Relaxed point defects in Sr3Zr2O7 (I4/mmm)

Each is one defect in a periodic cell, named by the atoms that it adds and removes. Nearby atoms may have rearranged, and its site needn't be the most stable one. Unless it was free, the lattice is the bulk crystal's, which may come from another functional.

One O vacancy (O62Sr27Zr18, charge +1, atomic moments summing to 0.2 μB), loosely relaxed in HSE06:
107
Lattice="12.4151 0 0 0 12.4151 0 6.2075 6.2075 10.4788" pbc="T T T"
O 2.325 1.845 0.008
O 6.209 6.414 0.006
Sr 4.016 8.325 0.049
Sr 8.413 8.34 0.042
Sr 12.416 8.311 0.007
O 6.222 9.878 0.011
O 10.391 10.648 0.004
O 2.016 10.66 0.013
Sr 4.046 4.016 0.062
Sr 8.387 4.022 0.06
O 12.416 6.198 1.678
O 6.211 12.417 1.732
O 12.414 1.851 1.78
O 1.965 8.296 1.804
O 10.447 8.293 1.822
O 1.99 4.12 1.926
O 10.438 4.116 1.884
Zr 6.213 2.091 2.028
O 6.182 4.168 2.016
Zr 2.059 6.21 2.025
Zr 10.36 6.205 2.018
O 4.139 10.26 1.988
O 8.281 10.263 1.989
Zr 2.074 2.05 2.105
Zr 10.341 2.051 2.094
Zr 6.211 10.296 2.08
Zr 2.063 10.369 2.136
Zr 10.353 10.372 2.136
O 12.415 10.573 2.133
O 4.144 2.175 2.187
O 8.276 2.2 2.203
Zr 6.208 6.227 2.218
O 8.274 6.249 2.272
O 4.14 6.279 2.272
O 2.228 12.415 2.405
O 10.189 12.417 2.398
O 6.214 8.278 2.547
Sr 12.414 12.603 3.801
Sr 4.22 4.16 3.933
Sr 8.212 4.165 3.939
Sr 4.01 8.287 3.939
Sr 8.415 8.285 3.931
Sr 4.333 12.454 3.932
Sr 8.095 12.459 3.936
Sr 12.411 4.14 3.96
Sr 12.415 8.267 3.951
O 10.477 6.244 4.079
O 14.345 6.283 4.086
O 6.219 10.771 4.094
O 6.207 14.316 4.111
O 10.654 14.646 4.133
O 14.164 14.634 4.141
O 6.208 5.827 4.248
O 10.305 9.993 4.164
O 14.52 9.977 4.164
O 4.099 3.77 6.331
O 8.338 3.803 6.341
O 12.379 7.938 6.348
O 8.02 8.444 6.338
O 4.433 8.485 6.338
O 12.401 4.474 6.391
O 4.31 12.448 6.395
O 8.118 12.49 6.394
Sr 10.531 6.197 6.547
Sr 6.211 10.376 6.522
Sr 14.278 6.198 6.554
Sr 6.22 6.36 6.579
Sr 10.246 10.314 6.596
Sr 14.611 10.332 6.595
Sr 6.209 14.468 6.557
Sr 10.231 14.524 6.555
Sr 14.594 14.529 6.556
O 12.414 14.436 7.958
O 8.436 6.204 8.112
O 16.428 6.201 8.063
O 12.435 10.412 8.148
O 10.39 12.429 8.126
O 14.447 12.446 8.115
O 14.486 8.348 8.236
O 10.349 8.401 8.312
Zr 8.275 8.249 8.395
Zr 16.559 8.243 8.385
Zr 12.418 8.302 8.384
Zr 12.412 16.488 8.429
Zr 8.272 16.57 8.373
Zr 16.564 16.574 8.357
O 6.211 16.726 8.365
O 8.204 10.331 8.529
Zr 8.28 12.42 8.461
Zr 12.42 12.449 8.502
Zr 16.554 12.42 8.463
O 10.348 16.461 8.526
O 14.484 16.486 8.493
O 16.593 10.325 8.568
O 12.403 6.187 8.725
O 6.209 8.097 8.709
O 8.195 14.495 8.682
O 16.636 14.495 8.668
O 6.207 12.398 8.773
O 12.455 8.537 10.438
O 16.277 8.023 10.475
Sr 6.219 10.308 10.477
O 8.764 12.333 10.472
O 16.058 12.361 10.472
Sr 10.308 18.538 10.467
Sr 14.502 18.534 10.468
Sr 6.205 18.562 10.473

One O vacancy (O62Sr27Zr18), relaxed in HSE06:
107
Lattice="12.4151 0 0 0 12.4151 0 6.2075 6.2075 10.4788" pbc="T T T"
Sr 8.264 4.116 0.011
O 6.202 6.505 0.014
Sr 4.136 8.304 0.025
Sr 8.293 8.268 0.03
O 6.245 9.853 0.012
O 1.769 10.236 0.007
O 10.848 10.343 0.005
O 8.246 2.066 1.775
O 2.22 4.147 1.823
O 10.431 8.266 1.816
O 4.133 10.233 1.821
O 8.306 10.352 1.846
O 6.178 12.389 1.808
O 10.342 12.442 1.834
O 12.425 2.104 1.853
O 6.162 4.145 1.855
Zr 6.166 2.062 2.05
Zr 10.322 2.119 2.037
O 12.41 6.036 1.952
Zr 10.386 10.359 2.046
Zr 2.112 2.085 2.073
Zr 2.06 6.223 2.073
O 8.273 6.244 2.102
Zr 10.342 6.177 2.103
O 4.138 6.38 2.143
Zr 2.048 10.341 2.142
Zr 6.217 10.305 2.057
O 2.095 12.416 2.084
Zr 6.202 6.22 2.173
O 1.878 8.274 2.283
O 4.146 2.052 2.507
O 10.28 4.144 2.501
O 6.274 8.271 2.519
O 12.425 10.46 2.493
Sr 4.064 4.247 3.947
Sr 12.523 4.162 3.943
Sr 4.078 8.348 3.941
Sr 8.42 8.295 3.947
Sr 8.271 12.434 3.92
Sr 12.379 12.622 3.85
Sr 8.156 4.075 3.953
Sr 12.3 8.289 3.971
Sr 4.175 12.295 3.954
O 14.447 5.929 4.131
O 10.416 6.608 4.147
O 10.08 10.19 4.102
O 6.124 10.648 4.104
O 10.308 14.193 4.093
O 6.571 14.464 4.103
O 14.146 14.644 4.112
O 6.19 5.779 4.187
O 2.545 10.345 4.167
O 8.7 4.202 6.308
O 7.876 8.353 6.335
O 8.204 12.16 6.342
O 4.207 12.831 6.338
O 3.902 4.039 6.379
O 12.301 4.348 6.381
O 4.121 7.918 6.369
O 12.803 8.192 6.361
Sr 10.406 6.069 6.533
Sr 14.409 10.243 6.542
Sr 6.332 10.38 6.527
Sr 10.231 10.456 6.543
Sr 6.123 14.446 6.523
Sr 14.603 14.49 6.521
Sr 10.339 14.572 6.539
Sr 14.486 6.195 6.561
Sr 6.172 6.339 6.553
O 10.338 8.247 7.925
O 16.576 10.338 7.946
O 6.213 16.622 8.017
O 12.541 14.458 8.063
O 8.127 14.484 8.175
O 10.357 12.567 8.313
Zr 8.261 16.542 8.346
O 8.305 6.194 8.429
Zr 8.304 8.266 8.382
Zr 12.365 8.265 8.394
Zr 16.549 8.308 8.429
O 14.467 12.301 8.365
Zr 8.274 12.441 8.405
Zr 12.414 12.444 8.45
Zr 16.541 12.377 8.375
Zr 12.43 16.504 8.446
Zr 16.581 16.559 8.44
O 12.293 10.364 8.497
O 6.199 12.321 8.531
O 12.368 6.176 8.644
O 6.22 8.276 8.65
O 8.389 10.346 8.601
O 14.506 16.617 8.631
O 16.545 6.232 8.678
O 14.455 8.324 8.674
O 16.538 14.468 8.672
O 10.342 16.428 8.659
Sr 14.463 6.225 10.475
O 8.683 8.167 10.467
O 11.946 8.297 10.457
O 16.557 8.796 10.471
Sr 10.326 10.289 10.475
Sr 18.602 10.347 10.467
O 16.457 12.056 10.477
O 8.378 12.702 10.474
Sr 18.608 14.461 10.477
Sr 6.218 18.592 10.463
Sr 10.349 18.594 10.476
